Relaxed structures from a DFT study of one Ga atom on free-standing graphene with a Stone-Wales defect

They can include metastable forms and reference structures, such as a clean host or a free molecule. Learned potentials proposed many of the starting structures, and made any amorphous part.

A slab (C72Ga, net moment 1 μB), relaxed in r2SCAN+rVV10:
73
Lattice="14.7285 0 0 -7.3642 12.7552 0 0 0 14" pbc="T T F"
C 6.699 8.706 5.438
C 6.635 10.075 5.374
C 4.19 10.155 5.438
C 5.406 10.784 5.374
C 5.466 8.036 5.516
C 4.225 8.753 5.516
C 7.956 8.087 5.636
C 3.024 10.935 5.636
C 7.712 10.92 5.632
C 5.6 12.14 5.632
C 11.798 0.245 5.817
C 6.768 5.976 5.843
C 5.514 6.667 5.773
C 7.994 6.678 5.774
C 3.015 8.11 5.773
C 1.79 8.85 5.843
C 9.128 8.887 5.769
C -5.688 10.341 5.817
C 1.785 10.263 5.774
C 7.04 12.194 5.796
C 3.131 12.349 5.769
C 9.256 0.318 5.92
C 9.23 5.983 5.912
C -4.354 8.175 5.92
C 0.566 10.985 5.912
C 9.286 1.729 6.005
C 11.811 1.683 6.037
C 10.549 2.411 6.035
C 8.034 3.864 6.034
C 6.797 4.578 6.033
C 9.264 4.562 5.996
C 4.301 6.019 6.035
C 3.061 6.735 6.035
C 10.427 6.734 5.967
C 0.566 8.176 6.033
C -3.147 8.907 6.005
C -0.672 8.89 6.034
C -3.188 10.342 6.035
C -0.683 10.305 5.996
C -4.449 11.071 6.037
C 0.617 12.397 5.967
C 6.747 0.356 6.108
C 8.045 2.447 6.074
C 10.509 3.844 6.066
C -3.066 6.022 6.108
C -1.905 8.191 6.074
C -1.926 11.024 6.066
C 0.315 0.548 6.248
C 6.797 1.766 6.16
C 5.57 3.903 6.227
C 11.713 4.579 6.155
C -1.87 6.77 6.16
C 0.594 6.776 6.227
C -1.893 12.434 6.155
C 4.233 0.4 6.311
C 13.032 2.417 6.258
C 5.577 2.491 6.299
C -1.771 3.866 6.311
C 4.349 4.643 6.298
C -0.632 6.076 6.299
C 1.846 6.088 6.298
C -4.424 12.496 6.258
C 1.758 0.609 6.436
C -0.353 1.828 6.436
C 4.34 1.821 6.446
C -0.594 4.669 6.446
C 3.139 4 6.565
C 1.893 4.719 6.565
C 1.956 1.971 6.708
C 3.182 2.603 6.651
C 0.728 2.68 6.708
C 0.663 4.058 6.651
Ga 0.611 1.059 8.626

A slab (C72Ga), relaxed in r2SCAN+rVV10:
73
Lattice="14.7285 0 0 -7.3642 12.7552 0 0 0 14" pbc="T T F"
C 6.699 8.697 5.849
C 6.633 10.074 5.83
C 4.181 10.15 5.849
C 5.407 10.782 5.83
C 5.466 8.032 5.896
C 4.221 8.751 5.896
C 7.957 8.085 6.046
C 3.021 10.935 6.046
C 7.713 10.924 6.112
C 5.602 12.143 6.112
C 6.768 5.977 6.236
C 5.515 6.662 6.153
C 7.995 6.679 6.177
C 3.01 8.108 6.153
C 1.791 8.85 6.236
C 9.133 8.889 6.196
C 1.785 10.264 6.177
C 3.13 12.355 6.196
C 9.255 0.322 6.342
C 11.785 0.258 6.263
C 9.233 5.985 6.323
C -4.35 8.177 6.342
C -5.671 10.337 6.263
C 0.565 10.989 6.323
C 7.049 12.211 6.27
C 9.289 1.732 6.428
C 8.034 3.866 6.444
C 6.796 4.579 6.435
C 9.267 4.564 6.408
C 4.299 6.017 6.416
C 3.06 6.733 6.416
C 10.429 6.734 6.383
C 0.566 8.176 6.435
C -3.146 8.912 6.428
C -0.671 8.892 6.444
C -0.682 10.309 6.408
C 0.616 12.4 6.383
C 6.746 0.358 6.523
C 11.811 1.688 6.465
C 10.551 2.415 6.459
C 8.045 2.451 6.491
C 10.51 3.849 6.483
C -3.064 6.022 6.523
C -1.902 8.194 6.491
C -3.186 10.346 6.459
C -1.924 11.027 6.483
C -4.446 11.074 6.465
C 6.796 1.77 6.574
C 5.572 3.906 6.628
C 11.716 4.58 6.57
C -1.867 6.772 6.573
C 0.595 6.779 6.627
C -1.893 12.437 6.57
C 4.232 0.407 6.722
C 0.33 0.574 6.681
C 13.051 2.418 6.676
C 5.577 2.494 6.707
C -1.766 3.87 6.721
C 4.348 4.646 6.692
C -0.631 6.077 6.707
C 1.848 6.089 6.692
C -4.433 12.513 6.676
C -0.592 4.671 6.85
C 1.765 0.623 6.853
C -0.345 1.841 6.853
C 4.34 1.824 6.85
C 3.175 2.606 7.049
C 3.139 4.007 6.963
C 0.667 4.054 7.049
C 1.899 4.723 6.963
C 1.959 1.978 7.117
C 0.732 2.687 7.117
Ga 6.32 10.949 8.17

A slab (C72Ga), relaxed in r2SCAN+rVV10:
73
Lattice="14.7285 0 0 -7.3642 12.7552 0 0 0 14" pbc="T T F"
C 6.611 10.09 5.708
C 5.388 10.796 5.708
C 6.677 8.723 5.812
C 4.172 10.169 5.815
C 5.448 8.057 5.934
C 4.209 8.772 5.936
C 7.7 10.944 5.915
C 5.584 12.165 5.916
C 7.939 8.108 5.99
C 3.009 10.955 5.996
C 7.039 12.243 5.997
C 11.775 0.28 6.1
C 7.977 6.703 6.148
C 9.118 8.91 6.083
C -5.689 10.362 6.098
C 3.114 12.376 6.088
C 9.24 0.345 6.242
C 5.499 6.691 6.21
C 3.001 8.134 6.213
C -4.365 8.2 6.237
C 1.774 10.285 6.156
C 11.794 1.713 6.308
C 9.271 1.755 6.323
C 10.534 2.437 6.335
C 9.249 4.587 6.337
C 6.751 6.002 6.253
C 9.216 6.009 6.259
C 10.414 6.757 6.294
C -3.16 8.932 6.322
C 1.779 8.874 6.259
C -0.696 10.329 6.345
C -3.2 10.367 6.337
C 0.552 11.011 6.268
C -4.458 11.096 6.31
C 0.602 12.422 6.302
C 6.731 0.381 6.44
C 8.029 2.472 6.419
C 8.018 3.888 6.397
C 10.494 3.871 6.379
C 6.78 4.603 6.435
C -3.08 6.045 6.433
C -1.917 8.214 6.419
C 0.553 8.199 6.439
C -0.685 8.913 6.402
C -1.938 11.049 6.386
C 0.314 0.595 6.472
C 6.78 1.791 6.509
C 13.029 2.443 6.528
C 11.699 4.603 6.467
C 4.287 6.045 6.486
C -1.883 6.793 6.506
C 3.048 6.76 6.487
C -4.442 12.53 6.531
C -1.907 12.459 6.474
C 4.218 0.426 6.619
C -1.783 3.891 6.614
C 5.556 3.927 6.635
C 0.579 6.8 6.636
C 1.751 0.638 6.705
C -0.366 1.861 6.704
C 5.561 2.513 6.671
C 4.333 4.666 6.73
C -0.648 6.097 6.669
C 1.83 6.11 6.73
C 4.322 1.84 6.792
C -0.611 4.688 6.788
C 1.934 1.984 7.024
C 3.155 2.614 7.007
C 0.707 2.692 7.023
C 3.119 4.018 6.97
C 0.643 4.064 7.005
C 1.877 4.736 6.97
Ga 6.906 12.014 8.293

A slab (C72Ga, net moment 1 μB), relaxed in r2SCAN+rVV10:
73
Lattice="14.7285 0 0 -7.3642 12.7552 0 0 0 14" pbc="T T F"
C 1.253 0.039 5.802
C 7.958 11.649 5.814
Ga 14.04 0.398 6.117
C 2.062 0.58 6.804
C 7.894 10.679 6.814
C -0.598 2.03 6.981
C 5.308 12.258 6.982
C 1.903 1.912 7.263
C 0.636 2.626 7.279
C -5.56 10.206 7.269
C 6.661 10.151 7.272
C 5.409 10.892 7.285
C -4.339 11.008 7.319
C -4.256 12.468 7.263
C 11.587 0.327 7.358
C 11.644 1.781 7.43
C 12.875 2.557 7.359
C -3.129 10.31 7.649
C 4.291 0.388 7.661
C 3.071 2.541 7.743
C 10.435 2.479 7.716
C -1.865 3.939 7.701
C 0.611 3.966 7.736
C 9.174 8.844 7.669
C 4.235 10.244 7.741
C 3.02 12.401 7.698
C 9.174 0.364 7.846
C 4.288 1.806 7.808
C 9.194 1.78 7.843
C 10.42 3.902 7.847
C -0.636 4.646 7.815
C 7.945 8.138 7.817
C -4.327 8.16 7.828
C 6.7 8.826 7.753
C -3.115 8.888 7.799
C -1.89 11.009 7.795
C 3.022 10.983 7.815
C -1.867 12.422 7.821
C 6.724 0.371 7.933
C 11.636 4.628 7.851
C -3.096 6.043 7.939
C 10.405 6.745 7.942
C -1.887 8.181 7.935
C -0.664 10.299 7.932
C 0.582 12.415 7.932
C 6.736 1.786 7.982
C 5.508 2.499 7.998
C 7.97 2.49 7.973
C 3.054 3.933 7.996
C 7.964 3.905 8.028
C 1.824 4.646 7.982
C 9.193 4.608 7.977
C 9.186 6.028 7.989
C -0.647 6.055 7.982
C 7.954 6.736 8.006
C -1.878 6.762 7.966
C 5.485 8.144 8.004
C -0.658 8.883 7.982
C 4.253 8.853 7.988
C 1.797 10.289 7.981
C 0.569 11.001 7.961
C 5.506 3.911 8.11
C 4.277 4.624 8.143
C 6.737 4.614 8.118
C 6.73 6.031 8.115
C 1.81 6.051 8.122
C 5.498 6.739 8.148
C 0.577 6.758 8.078
C 0.569 8.175 8.076
C 3.029 8.163 8.125
C 1.8 8.877 8.078
C 4.269 6.039 8.198
C 3.038 6.75 8.187

A slab (C72Ga), relaxed in r2SCAN+rVV10:
73
Lattice="14.7285 0 0 -7.3642 12.7552 0 0 0 14" pbc="T T F"
C 5.471 8.038 5.811
C 6.704 8.705 5.81
C 4.224 8.758 5.81
C 6.638 10.084 5.834
C 4.185 10.16 5.808
C 5.412 10.791 5.834
C 5.517 6.662 6.046
C 3.009 8.11 6.044
C 7.96 8.09 6.017
C 3.024 10.94 6.013
C 7.998 6.681 6.127
C 1.79 8.853 6.149
C 1.785 10.268 6.122
C 6.77 5.978 6.152
C 9.134 8.893 6.2
C 7.713 10.926 6.157
C 5.604 12.144 6.156
C 3.132 12.358 6.197
C 9.257 0.324 6.338
C 11.787 0.26 6.294
C 4.298 6.015 6.294
C 9.234 5.988 6.296
C 3.058 6.731 6.293
C -4.35 8.18 6.34
C -5.671 10.338 6.295
C 0.566 10.992 6.291
C 7.048 12.209 6.342
C 9.291 1.734 6.426
C 8.036 3.868 6.402
C 6.797 4.58 6.36
C 9.268 4.567 6.384
C 10.429 6.737 6.372
C 0.566 8.178 6.357
C -3.146 8.914 6.426
C -0.67 8.894 6.399
C -0.681 10.311 6.379
C 0.617 12.401 6.369
C 6.747 0.36 6.512
C 11.812 1.689 6.498
C 6.798 1.772 6.548
C 10.552 2.417 6.471
C 8.046 2.454 6.467
C 5.571 3.908 6.547
C 10.511 3.851 6.484
C -3.064 6.025 6.515
C -1.866 6.775 6.549
C 0.597 6.78 6.546
C -1.9 8.196 6.466
C -3.185 10.348 6.469
C -1.922 11.03 6.481
C -4.445 11.075 6.498
C 4.347 4.647 6.589
C 11.717 4.583 6.573
C 1.849 6.089 6.588
C -1.892 12.44 6.57
C 4.235 0.41 6.73
C 13.052 2.42 6.712
C 5.577 2.498 6.662
C -1.764 3.873 6.731
C -0.628 6.08 6.661
C -4.432 12.515 6.711
C 0.329 0.572 6.755
C 4.342 1.829 6.827
C -0.589 4.677 6.828
C 1.768 0.626 6.903
C -0.344 1.845 6.903
C 3.141 4.012 6.885
C 1.902 4.728 6.884
C 3.179 2.615 7.018
C 0.673 4.062 7.018
C 1.965 1.988 7.13
C 0.738 2.697 7.13
Ga 6.285 10.89 8.192

A slab (C72Ga, net moment 1 μB), relaxed in r2SCAN+rVV10:
73
Lattice="14.7285 0 0 -7.3642 12.7552 0 0 0 14" pbc="T T F"
C -6.771 11.888 5.686
C 0.977 0.068 6.439
C 7.885 10.775 6.646
C 6.669 10.173 7.04
C -5.589 10.252 7.106
C 5.431 10.903 7.183
C 6.704 8.805 7.329
C 4.213 10.225 7.269
C -4.364 11.025 7.272
C 1.851 0.506 7.433
C 7.944 8.121 7.419
C 4.237 8.822 7.384
C 9.158 8.853 7.379
C -3.134 10.308 7.432
C 3.016 10.973 7.415
C 3.019 8.148 7.53
C 5.474 8.122 7.461
C -4.339 8.162 7.535
C -3.121 8.885 7.508
C 1.792 8.867 7.525
C -0.666 10.294 7.55
C 1.787 10.279 7.485
C -1.897 11.007 7.532
C 0.566 10.994 7.545
C 5.455 12.243 7.541
C -4.315 12.44 7.469
C 3.044 12.389 7.533
C 9.187 0.351 7.623
C 5.496 6.727 7.633
C 7.955 6.718 7.598
C -1.893 8.18 7.604
C 0.566 8.174 7.61
C -0.664 8.882 7.579
C -1.871 12.418 7.616
C 0.586 12.409 7.599
C 11.664 0.298 7.668
C 4.27 0.374 7.66
C 6.727 0.365 7.663
C 6.742 1.777 7.741
C 9.206 1.762 7.733
C -3.099 6.044 7.738
C 4.271 6.041 7.729
C 6.73 6.019 7.679
C 9.186 6.017 7.682
C 10.4 6.745 7.657
C -1.883 6.767 7.715
C 0.577 6.767 7.727
C 3.04 6.751 7.687
C 4.286 1.796 7.785
C 1.848 1.889 7.823
C 5.513 2.491 7.798
C 7.976 2.475 7.76
C 10.453 2.456 7.818
C 5.511 3.91 7.819
C 7.97 3.894 7.776
C 10.431 3.889 7.819
C 4.287 4.634 7.835
C 6.74 4.607 7.77
C 9.199 4.598 7.766
C 11.642 4.623 7.823
C -0.651 6.07 7.794
C 1.815 6.071 7.775
C 11.685 1.738 7.876
C 3.073 2.54 7.877
C -1.856 3.928 7.912
C 0.61 3.998 7.93
C 3.062 3.954 7.903
C -0.638 4.662 7.903
C 1.836 4.674 7.876
C 12.904 2.506 8.015
C 0.626 2.603 7.993
C -0.56 1.913 8.168
Ga 14.453 0.056 8.314

A slab (C72Ga, net moment 1 μB), relaxed in r2SCAN+rVV10:
73
Lattice="14.7285 0 0 -7.3642 12.7552 0 0 0 14" pbc="T T F"
Ga 6.898 11.962 5.696
C 1.956 1.983 6.999
C 3.175 2.614 7.043
C 0.727 2.692 6.999
C 0.663 4.064 7.043
C 3.139 4.016 7.105
C 1.896 4.733 7.105
C 1.771 0.633 7.286
C 4.341 1.837 7.25
C -0.35 1.858 7.286
C -0.592 4.686 7.25
C 4.238 0.423 7.403
C 5.58 2.51 7.382
C -1.765 3.889 7.403
C 5.574 3.922 7.436
C 4.35 4.661 7.356
C -0.63 6.095 7.382
C 1.849 6.105 7.356
C 0.597 6.796 7.436
C 0.329 0.584 7.49
C 6.8 1.787 7.53
C 13.047 2.438 7.47
C -1.865 6.79 7.53
C -4.425 12.526 7.47
C 6.75 0.377 7.591
C 8.048 2.468 7.616
C 8.037 3.884 7.645
C 10.512 3.867 7.638
C 6.8 4.598 7.628
C 11.718 4.6 7.552
C -3.062 6.041 7.591
C 4.303 6.038 7.608
C 3.064 6.753 7.608
C -1.899 8.212 7.616
C 0.569 8.195 7.628
C -0.668 8.91 7.645
C -1.92 11.045 7.638
C -1.888 12.456 7.552
C 11.813 1.708 7.69
C 9.29 1.751 7.697
C 10.553 2.433 7.677
C 9.269 4.582 7.692
C 10.431 6.753 7.727
C -3.142 8.928 7.697
C -0.679 10.326 7.693
C -3.183 10.363 7.677
C -4.441 11.092 7.69
C 0.62 12.418 7.727
C 9.258 0.34 7.779
C 6.771 5.997 7.81
C 9.234 6.004 7.77
C -4.348 8.195 7.779
C 1.796 8.87 7.81
C 0.57 11.007 7.771
C 11.793 0.276 7.9
C 5.518 6.686 7.869
C 7.997 6.698 7.893
C 3.018 8.129 7.869
C 9.136 8.905 7.928
C 1.79 10.282 7.893
C -5.671 10.359 7.9
C 3.131 12.372 7.928
C 7.959 8.105 8.038
C 3.027 10.953 8.039
C 7.056 12.237 7.979
C 5.469 8.054 8.129
C 4.228 8.77 8.129
C 7.719 10.94 8.077
C 5.602 12.162 8.077
C 6.699 8.721 8.223
C 4.191 10.169 8.223
C 6.633 10.09 8.304
C 5.409 10.796 8.304
